Relaxed structures: Pnma Ir3Si4(100) on P6/mmm YSi2(10-10)

3 cells of Ir3Si4(100) on 4 of YSi2(10-10), with [001] along [1-213]; the film is strained by +3.0% and −2.1% in the plane and −0.3% along its normal. The learned potential PET-MAD placed the film on the substrate, for up to three pairs of terminations. DFT then relaxed up to 6 Å on each side of the interface, with the rest of the substrate held and the rest of the film rigid, and the same atoms of each slab alone.

The interface (36 Ir, 80 Si and 16 Y atoms), relaxed in r2SCAN+rVV10:
132
Lattice="3.9753 4.0667 0 -7.9507 8.1334 0 0 0 44.8" pbc="T T F"
Si -1.988 4.065 6.525
Si 1.988 4.065 6.525
Si -5.963 8.131 6.525
Si -1.988 8.131 6.525
Y 0.001 2.034 7.61
Y -3.975 6.101 7.61
Y 0.001 6.101 7.61
Y -3.975 10.167 7.61
Si -1.986 4.065 8.803
Si 1.989 4.065 8.803
Si -5.961 8.132 8.803
Si -1.986 8.132 8.803
Si -1.987 6.096 10.004
Si 1.989 6.096 10.004
Si -5.962 10.163 10.004
Si -1.987 10.163 10.004
Y -0.001 4.066 11.206
Y 3.974 4.066 11.206
Y -3.976 8.132 11.206
Y -0.001 8.132 11.206
Si -1.988 2.033 12.32
Si 1.988 2.033 12.32
Si -5.963 6.1 12.32
Si -1.988 6.1 12.32
Si -1.988 4.067 13.494
Si 1.988 4.067 13.494
Si -5.963 8.133 13.494
Si -1.988 8.133 13.494
Y 0.011 2.058 14.62
Y -3.989 6.085 14.589
Y -0.045 6.053 14.623
Y -3.983 10.224 14.605
Si -2.043 3.924 15.803
Si -2.011 8.026 15.8
Si -5.918 8.283 15.795
Si 1.94 4.161 15.904
Si -5.943 6.128 16.784
Si -1.996 6.041 17.098
Si 2.027 2.089 17.152
Si 1.768 5.875 17.641
Y 0.037 0.049 17.929
Y 0.006 8.118 17.94
Y -3.975 8.073 18.035
Y -0.2 3.779 18.065
Si -1.957 10.098 19.109
Si -1.508 6.386 19.517
Si 1.464 5.093 19.906
Si -4.15 10.396 19.934
Si 0.632 1.623 20.454
Si -2.045 4.252 20.518
Si -4.657 7.057 20.765
Ir 0.13 3.816 21.437
Ir 0.338 6.713 21.375
Ir 2.987 4.016 21.466
Ir -2.534 6.509 21.6
Ir -5.197 9.241 21.6
Ir -2.352 9.484 21.586
Si -1.426 2.183 22.06
Si -4.124 4.846 22.058
Si -6.775 7.625 22.12
Si 1.705 2.743 23.114
Si -0.891 5.412 23.088
Si -3.556 8.126 23.172
Si -0.442 0.497 23.895
Si -3.087 3.202 23.866
Si -5.727 5.91 23.931
Ir -0.667 2.948 24.215
Ir -3.326 5.624 24.247
Ir -5.976 8.349 24.266
Ir 2.185 3.2 25.412
Ir -0.44 5.896 25.396
Ir -3.111 8.593 25.444
Si 1.981 5.657 25.765
Si -0.669 8.346 25.774
Si -3.335 11.063 25.777
Si -0.201 3.436 26.543
Si -2.852 6.147 26.543
Si -5.502 8.858 26.543
Si 2.991 3.974 27.536
Si 0.341 6.685 27.536
Si -2.309 9.396 27.536
Ir -1.449 2.115 28.111
Ir 1.423 2.356 28.146
Ir -4.099 4.826 28.111
Ir -1.227 5.067 28.146
Ir -6.749 7.537 28.111
Ir -3.877 7.779 28.146
Si 0.948 4.566 29.137
Si -1.702 7.277 29.137
Si -4.352 9.988 29.137
Si 0.284 1.178 29.93
Si -2.366 3.889 29.93
Si -5.017 6.6 29.93
Ir 2.08 5.748 30.923
Ir -0.57 8.459 30.923
Ir -3.22 11.17 30.923
Ir 1.865 2.792 30.959
Ir -0.786 5.503 30.959
Ir -3.436 8.214 30.959
Si -0.321 3.295 31.53
Si -2.972 6.006 31.53
Si -5.622 8.717 31.53
Si 3.106 4.116 32.528
Si 0.456 6.827 32.528
Si -2.195 9.538 32.528
Si 1.304 2.258 33.304
Si -1.346 4.969 33.304
Si -3.996 7.68 33.304
Ir -1.136 2.508 33.638
Ir -3.786 5.219 33.638
Ir -6.436 7.93 33.638
Ir 2.615 3.592 34.825
Ir -0.035 6.303 34.825
Ir -2.686 9.014 34.825
Si 0.206 3.879 35.198
Si -2.444 6.59 35.198
Si -5.094 9.302 35.198
Si -1.611 2.006 35.907
Si -4.261 4.717 35.907
Si -6.911 7.428 35.907
Si 1.812 2.831 37.062
Si -0.838 5.542 37.062
Si -3.489 8.253 37.062
Ir 3.438 4.5 37.416
Ir 0.788 7.211 37.416
Ir -1.863 9.922 37.416
Ir -0.365 3.346 37.489
Ir -3.015 6.058 37.489
Ir -5.665 8.769 37.489
Si 1.32 5.045 38.305
Si -1.33 7.756 38.305
Si -3.981 10.467 38.305

The strained slab of Pnma Ir3Si4(100) alone (36 Ir and 48 Si atoms), relaxed in r2SCAN+rVV10:
84
Lattice="3.9753 4.0667 0 -7.9507 8.1334 0 0 0 30.72" pbc="T T F"
Si 0.679 1.687 6.563
Si -1.971 4.398 6.563
Si -4.621 7.109 6.563
Ir 2.972 4.071 7.429
Ir 0.322 6.782 7.429
Ir -2.328 9.493 7.429
Ir 0.158 3.856 7.489
Ir -2.492 6.567 7.489
Ir -5.142 9.278 7.489
Si -1.47 2.202 7.805
Si -4.121 4.913 7.805
Si -6.771 7.625 7.805
Si 1.718 2.709 8.977
Si -0.932 5.42 8.977
Si -3.582 8.131 8.977
Si -0.442 0.533 9.709
Si -3.092 3.244 9.709
Si -5.742 5.955 9.709
Ir -0.692 2.958 10.067
Ir -3.342 5.669 10.067
Ir -5.992 8.38 10.067
Ir 2.186 3.217 11.241
Ir -0.464 5.928 11.241
Ir -3.114 8.639 11.241
Si 1.965 5.672 11.585
Si -0.685 8.383 11.585
Si -3.335 11.094 11.585
Si -0.208 3.462 12.365
Si -2.858 6.173 12.365
Si -5.509 8.885 12.365
Si 2.985 4 13.358
Si 0.334 6.711 13.358
Si -2.316 9.422 13.358
Ir -1.456 2.141 13.934
Ir -4.106 4.852 13.934
Ir -6.756 7.563 13.934
Ir 1.417 2.383 13.968
Ir -1.234 5.094 13.968
Ir -3.884 7.805 13.968
Si 0.941 4.592 14.959
Si -1.709 7.303 14.959
Si -4.359 10.014 14.959
Si 0.277 1.204 15.753
Si -2.373 3.915 15.753
Si -5.024 6.626 15.753
Ir 2.074 5.774 16.745
Ir -0.576 8.485 16.745
Ir -3.227 11.196 16.745
Ir 1.858 2.818 16.781
Ir -0.792 5.529 16.781
Ir -3.443 8.241 16.781
Si -0.328 3.321 17.353
Si -2.978 6.032 17.353
Si -5.629 8.743 17.353
Si 3.099 4.142 18.35
Si 0.449 6.853 18.35
Si -2.201 9.564 18.35
Si 1.297 2.284 19.126
Si -1.353 4.995 19.126
Si -4.003 7.707 19.126
Ir -1.143 2.534 19.46
Ir -3.793 5.245 19.46
Ir -6.443 7.957 19.46
Ir 2.608 3.618 20.648
Ir -0.042 6.329 20.648
Ir -2.692 9.04 20.648
Si 0.199 3.905 21.02
Si -2.451 6.617 21.02
Si -5.101 9.328 21.02
Si -1.617 2.032 21.729
Si -4.268 4.743 21.729
Si -6.918 7.454 21.729
Si 1.805 2.857 22.884
Si -0.845 5.568 22.884
Si -3.495 8.279 22.884
Ir 3.431 4.526 23.238
Ir 0.781 7.237 23.238
Ir -1.869 9.948 23.238
Ir -0.371 3.373 23.311
Ir -3.022 6.084 23.311
Ir -5.672 8.795 23.311
Si 1.313 5.071 24.127
Si -1.337 7.782 24.127
Si -3.987 10.493 24.127

The interface (36 Ir, 80 Si and 16 Y atoms), relaxed in r2SCAN+rVV10:
132
Lattice="3.9753 4.0667 0 -7.9507 8.1334 0 0 0 46.08" pbc="T T F"
Si -1.988 4.065 6.98
Si 1.988 4.065 6.98
Si -5.963 8.131 6.98
Si -1.988 8.131 6.98
Y 0.001 2.034 8.065
Y -3.975 6.101 8.065
Y 0.001 6.101 8.065
Y -3.975 10.167 8.065
Si -1.986 4.065 9.258
Si 1.989 4.065 9.258
Si -5.961 8.132 9.258
Si -1.986 8.132 9.258
Si -1.987 6.096 10.459
Si 1.989 6.096 10.459
Si -5.962 10.163 10.459
Si -1.987 10.163 10.459
Y -0.001 4.066 11.66
Y 3.974 4.066 11.66
Y -3.976 8.132 11.66
Y -0.001 8.132 11.66
Si -1.988 2.033 12.775
Si 1.988 2.033 12.775
Si -5.963 6.1 12.775
Si -1.988 6.1 12.775
Si -1.988 4.067 13.949
Si 1.988 4.067 13.949
Si -5.963 8.133 13.949
Si -1.988 8.133 13.949
Y -3.916 6.146 15.008
Y -4.018 10.18 15.033
Y 0.01 2.008 15.074
Y 0.025 6.112 15.06
Si -1.921 4.035 16.252
Si 1.972 4.053 16.273
Si -5.962 7.997 16.275
Si -1.943 8.46 16.271
Si -1.991 6.239 17.246
Si -1.959 2.017 17.524
Si -5.907 10.139 17.468
Y -3.883 4.094 18.38
Y -3.926 8.156 18.422
Y -7.91 8.163 18.453
Y 0.015 4.073 18.554
Si -5.841 6.173 19.063
Si -1.936 6.163 19.516
Si 2.262 3.695 20.723
Si 0.131 6.354 20.683
Si -3.027 9.247 20.841
Si 0.219 1.635 21.224
Si -2.364 4.322 21.309
Si -5.118 7.096 21.317
Ir 0.056 4.105 21.732
Ir -2.733 6.862 21.666
Ir -5.298 9.552 21.726
Ir 2.873 4.351 22.954
Ir 0.236 7.057 22.951
Ir -2.414 9.781 22.992
Si -1.264 2.739 23.234
Si -3.949 5.459 23.212
Si -6.619 8.199 23.23
Si 0.522 4.622 24.017
Si -2.127 7.32 23.971
Si -4.795 10.064 23.995
Si -0.263 1.116 25.024
Si -2.906 3.826 25.012
Si -5.547 6.557 25.043
Ir -0.727 3.323 25.597
Ir -3.366 6.036 25.577
Ir -6.027 8.759 25.587
Ir 2.172 3.547 25.658
Ir -0.475 6.253 25.653
Ir -3.114 8.967 25.655
Si 1.7 5.769 26.633
Si -0.939 8.479 26.627
Si -3.597 11.187 26.63
Si 1.037 2.375 27.429
Si -1.614 5.086 27.429
Si -4.264 7.797 27.429
Ir -1.142 2.878 28.421
Ir -3.792 5.589 28.421
Ir -6.442 8.3 28.421
Ir 2.618 3.989 28.457
Ir -0.033 6.7 28.457
Ir -2.683 9.411 28.457
Si 0.431 4.492 29.029
Si -2.219 7.203 29.029
Si -4.869 9.914 29.029
Si -0.117 1.246 30.026
Si -2.767 3.957 30.026
Si -5.417 6.668 30.026
Si 2.057 3.455 30.803
Si -0.593 6.166 30.803
Si -3.244 8.877 30.803
Ir -0.378 3.7 31.138
Ir -3.028 6.411 31.138
Ir -5.678 9.122 31.138
Ir -0.583 0.753 32.332
Ir -3.233 3.464 32.332
Ir -5.883 6.175 32.332
Si 0.954 5.062 32.67
Si -1.696 7.773 32.67
Si -4.347 10.484 32.67
Si -0.856 3.211 33.445
Si -3.507 5.922 33.445
Si -6.157 8.633 33.445
Si 2.59 4.024 34.448
Si -0.06 6.736 34.448
Si -2.71 9.447 34.448
Ir 0.18 1.613 34.996
Ir -2.47 4.324 34.996
Ir 0.408 4.529 35.023
Ir -5.121 7.035 34.996
Ir -2.242 7.24 35.023
Ir -4.893 9.951 35.023
Si -2.002 2.088 36.042
Si -4.652 4.799 36.042
Si -7.302 7.51 36.042
Si 1.279 2.734 36.855
Si -1.372 5.445 36.855
Si -4.022 8.156 36.855
Ir -0.302 1.075 37.751
Ir -2.952 3.786 37.751
Ir -5.602 6.497 37.751
Ir 0.795 4.944 37.866
Ir -1.855 7.656 37.866
Ir -4.506 10.367 37.866
Si -0.783 3.275 38.39
Si -3.433 5.986 38.39
Si -6.083 8.697 38.39
Si 2.445 3.896 39.299
Si -0.205 6.607 39.299
Si -2.855 9.318 39.299

The strained slab of Pnma Ir3Si4(100) alone (36 Ir and 48 Si atoms), relaxed in r2SCAN+rVV10:
84
Lattice="3.9753 4.0667 0 -7.9507 8.1334 0 0 0 30.72" pbc="T T F"
Si 0.55 1.991 6.459
Si -2.101 4.704 6.459
Si -4.755 7.41 6.457
Ir 0.173 4.279 6.772
Ir -2.48 6.991 6.772
Ir -5.127 9.699 6.772
Ir 3.127 4.677 7.864
Ir 0.478 7.388 7.864
Ir -2.174 10.097 7.864
Si -1.147 2.97 8.174
Si -3.799 5.68 8.175
Si -6.449 8.39 8.175
Si 0.699 4.866 8.945
Si -1.952 7.577 8.944
Si -4.602 10.288 8.944
Si -0.131 1.313 9.95
Si -2.781 4.024 9.95
Si -5.432 6.735 9.95
Ir -0.597 3.522 10.519
Ir -3.247 6.234 10.519
Ir -5.897 8.945 10.519
Ir 2.29 3.737 10.565
Ir -0.36 6.448 10.565
Ir -3.01 9.159 10.565
Si 1.823 5.962 11.547
Si -0.827 8.674 11.547
Si -3.478 11.385 11.547
Si 1.155 2.57 12.35
Si -1.495 5.281 12.35
Si -4.146 7.992 12.35
Ir -1.024 3.073 13.342
Ir -3.674 5.784 13.342
Ir -6.324 8.495 13.342
Ir 2.736 4.184 13.378
Ir 0.086 6.895 13.378
Ir -2.565 9.606 13.378
Si 0.55 4.687 13.95
Si -2.101 7.398 13.95
Si -4.751 10.109 13.95
Si 0.002 1.441 14.947
Si -2.648 4.152 14.947
Si -5.299 6.863 14.947
Si 2.175 3.65 15.723
Si -0.475 6.361 15.723
Si -3.125 9.072 15.723
Ir -0.259 3.895 16.059
Ir -2.91 6.606 16.059
Ir -5.56 9.317 16.059
Ir -0.464 0.948 17.253
Ir -3.115 3.659 17.253
Ir -5.765 6.37 17.253
Si 1.072 5.257 17.591
Si -1.578 7.968 17.591
Si -4.228 10.679 17.591
Si -0.738 3.406 18.366
Si -3.388 6.117 18.366
Si -6.039 8.829 18.366
Si 2.709 4.22 19.369
Si 0.058 6.931 19.369
Si -2.592 9.642 19.369
Ir 0.298 1.808 19.917
Ir -2.352 4.52 19.917
Ir 0.526 4.724 19.944
Ir -5.002 7.231 19.917
Ir -2.124 7.435 19.944
Ir -4.774 10.146 19.944
Si -1.884 2.283 20.963
Si -4.534 4.994 20.963
Si -7.184 7.705 20.963
Si 1.397 2.929 21.776
Si -1.253 5.64 21.776
Si -3.903 8.352 21.776
Ir -0.183 1.27 22.672
Ir -2.834 3.981 22.672
Ir -5.484 6.692 22.672
Ir 0.913 5.14 22.787
Ir -1.737 7.851 22.787
Ir -4.387 10.562 22.787
Si -0.664 3.47 23.311
Si -3.314 6.181 23.311
Si -5.965 8.892 23.311
Si 2.564 4.091 24.22
Si -0.087 6.802 24.22
Si -2.737 9.513 24.22

The interface (36 Ir, 80 Si and 16 Y atoms), relaxed in r2SCAN+rVV10:
132
Lattice="3.9753 4.0667 0 -7.9507 8.1334 0 0 0 46.08" pbc="T T F"
Si -1.988 4.065 7.128
Si 1.988 4.065 7.128
Si -5.963 8.131 7.128
Si -1.988 8.131 7.128
Y 0.001 2.034 8.212
Y -3.975 6.101 8.212
Y 0.001 6.101 8.212
Y -3.975 10.167 8.212
Si -1.986 4.065 9.405
Si 1.989 4.065 9.405
Si -5.961 8.132 9.405
Si -1.986 8.132 9.405
Si -1.987 6.096 10.606
Si 1.989 6.096 10.606
Si -5.962 10.163 10.606
Si -1.987 10.163 10.606
Y -0.001 4.066 11.808
Y 3.974 4.066 11.808
Y -3.976 8.132 11.808
Y -0.001 8.132 11.808
Si -1.988 2.033 12.922
Si 1.988 2.033 12.922
Si -5.963 6.1 12.922
Si -1.988 6.1 12.922
Si -1.988 4.067 14.096
Si 1.988 4.067 14.096
Si -5.963 8.133 14.096
Si -1.988 8.133 14.096
Y -0.008 2.045 15.206
Y -3.973 6.133 15.239
Y 0.011 6.127 15.217
Y -3.987 10.136 15.234
Si 1.994 3.996 16.424
Si -1.96 4.197 16.422
Si -6.051 8.119 16.417
Si -1.912 8.164 16.427
Si -1.984 2.071 17.459
Si 1.935 2.026 17.738
Si -2.009 10.159 17.709
Si -1.947 6.164 17.753
Y -4.029 8.121 18.467
Y 0.028 4.145 18.733
Y -3.99 12.139 18.731
Y -3.959 4.14 18.785
Si -1.872 2.098 19.747
Si -2.036 10.18 20.234
Si -2.242 6.805 20.276
Si -5.382 9.915 20.286
Si 0.363 2.22 20.993
Si -1.856 4.637 21.08
Si -4.422 7.728 21.222
Si -1.167 8.248 21.929
Si -3.956 11.077 21.909
Si 1.371 5.574 21.99
Ir -0.144 3.927 22.661
Ir -5.744 6.388 22.7
Ir -0.419 1.006 22.793
Ir -3.052 3.703 22.81
Ir -2.823 6.653 22.752
Ir -5.422 9.318 22.762
Si 2.02 3.399 23.654
Si -0.642 6.124 23.664
Si -3.281 8.828 23.683
Si -1.331 2.715 24.482
Si -3.999 5.415 24.507
Si -6.645 8.109 24.502
Ir 0.201 4.321 25.526
Ir 3.092 4.535 25.53
Ir 0.451 7.242 25.539
Ir -2.195 9.96 25.509
Ir -2.443 7.03 25.553
Ir -5.104 9.748 25.553
Si 0.665 2.118 26.1
Si -1.974 4.824 26.104
Si -4.624 7.545 26.105
Si 1.467 5.636 27.112
Si -1.183 8.347 27.112
Si -3.833 11.058 27.112
Si -0.335 3.778 27.888
Si -2.985 6.489 27.888
Si -5.635 9.2 27.888
Ir -0.119 1.312 28.224
Ir -2.769 4.023 28.224
Ir -5.419 6.734 28.224
Ir 1.001 5.142 29.417
Ir -1.649 7.854 29.417
Ir -4.299 10.565 29.417
Si 1.213 2.674 29.755
Si -1.438 5.385 29.755
Si -4.088 8.096 29.755
Si -0.598 0.823 30.531
Si -3.248 3.534 30.531
Si -5.898 6.245 30.531
Si 0.19 4.353 31.527
Si -2.461 7.064 31.527
Si -5.111 9.775 31.527
Ir 0.655 2.144 32.097
Ir -1.996 4.855 32.097
Ir 1.756 5.974 32.133
Ir -4.646 7.566 32.097
Ir -0.894 8.685 32.133
Ir -3.544 11.396 32.133
Si 2.23 3.763 33.125
Si -0.42 6.474 33.125
Si -3.07 9.185 33.125
Si -1.081 3.084 33.919
Si -3.732 5.795 33.919
Si -6.382 8.506 33.919
Ir 1.096 2.598 34.901
Ir -1.554 5.309 34.901
Ir 1.324 5.502 34.931
Ir -4.204 8.021 34.901
Ir -1.326 8.213 34.931
Ir -3.976 10.924 34.931
Si -0.461 0.942 35.511
Si -3.111 3.653 35.511
Si -5.761 6.364 35.511
Si 0.028 4.165 36.492
Si -2.622 6.876 36.492
Si -5.273 9.587 36.492
Si 1.888 6.06 37.284
Si -0.762 8.771 37.284
Si -3.412 11.482 37.284
Ir 0.268 1.643 37.615
Ir -2.382 4.354 37.615
Ir -5.032 7.065 37.615
Ir 0.542 4.737 38.662
Ir -2.108 7.448 38.662
Ir -4.758 10.159 38.662
Si 2.825 4.317 38.971
Si 0.175 7.028 38.971
Si -2.475 9.739 38.971

The strained slab of Pnma Ir3Si4(100) alone (36 Ir and 48 Si atoms), relaxed in r2SCAN+rVV10:
84
Lattice="3.9753 4.0667 0 -7.9507 8.1334 0 0 0 30.72" pbc="T T F"
Si 0.871 2.273 6.521
Si -1.779 4.984 6.521
Si -4.429 7.695 6.521
Si 1.409 5.553 7.356
Si -1.241 8.264 7.356
Si -3.892 10.975 7.356
Ir -0.165 3.898 7.942
Ir -2.815 6.609 7.942
Ir -5.465 9.32 7.942
Ir -0.404 0.965 8.024
Ir -3.054 3.676 8.023
Ir -5.704 6.387 8.023
Si 2.015 3.403 8.923
Si -0.635 6.114 8.923
Si -3.285 8.825 8.923
Si -1.342 2.684 9.727
Si -3.993 5.395 9.727
Si -6.643 8.107 9.727
Ir 0.201 4.298 10.791
Ir 3.094 4.511 10.78
Ir -2.45 7.009 10.791
Ir 0.444 7.222 10.78
Ir -5.1 9.72 10.791
Ir -2.206 9.934 10.78
Si 0.671 2.093 11.344
Si -1.98 4.804 11.344
Si -4.63 7.515 11.344
Si 1.47 5.616 12.357
Si -1.18 8.328 12.357
Si -3.83 11.039 12.357
Si -0.332 3.759 13.133
Si -2.982 6.47 13.133
Si -5.632 9.181 13.133
Ir -0.116 1.292 13.469
Ir -2.766 4.003 13.469
Ir -5.416 6.715 13.469
Ir 1.004 5.123 14.662
Ir -1.646 7.834 14.662
Ir -4.296 10.545 14.662
Si 1.216 2.655 15
Si -1.435 5.366 15
Si -4.085 8.077 15
Si -0.595 0.804 15.776
Si -3.245 3.515 15.776
Si -5.895 6.226 15.776
Si 0.193 4.333 16.772
Si -2.457 7.045 16.772
Si -5.108 9.756 16.772
Ir 0.658 2.124 17.342
Ir -1.993 4.836 17.342
Ir -4.643 7.547 17.342
Ir 1.76 5.954 17.378
Ir -0.891 8.665 17.378
Ir -3.541 11.377 17.378
Si 2.233 3.743 18.37
Si -0.417 6.454 18.37
Si -3.067 9.165 18.37
Si -1.078 3.065 19.164
Si -3.729 5.776 19.164
Si -6.379 8.487 19.164
Ir 1.1 2.579 20.146
Ir -1.551 5.29 20.146
Ir -4.201 8.001 20.146
Ir 1.327 5.482 20.175
Ir -1.323 8.193 20.175
Ir -3.973 10.905 20.175
Si -0.457 0.922 20.756
Si -3.108 3.634 20.756
Si -5.758 6.345 20.756
Si 0.031 4.145 21.737
Si -2.619 6.856 21.737
Si -5.27 9.568 21.737
Si 1.892 6.041 22.529
Si -0.759 8.752 22.529
Si -3.409 11.463 22.529
Ir 0.271 1.623 22.86
Ir -2.379 4.335 22.86
Ir -5.029 7.046 22.86
Ir 0.545 4.718 23.907
Ir -2.105 7.429 23.907
Ir -4.755 10.14 23.907
Si 2.828 4.297 24.216
Si 0.178 7.008 24.216
Si -2.472 9.72 24.216
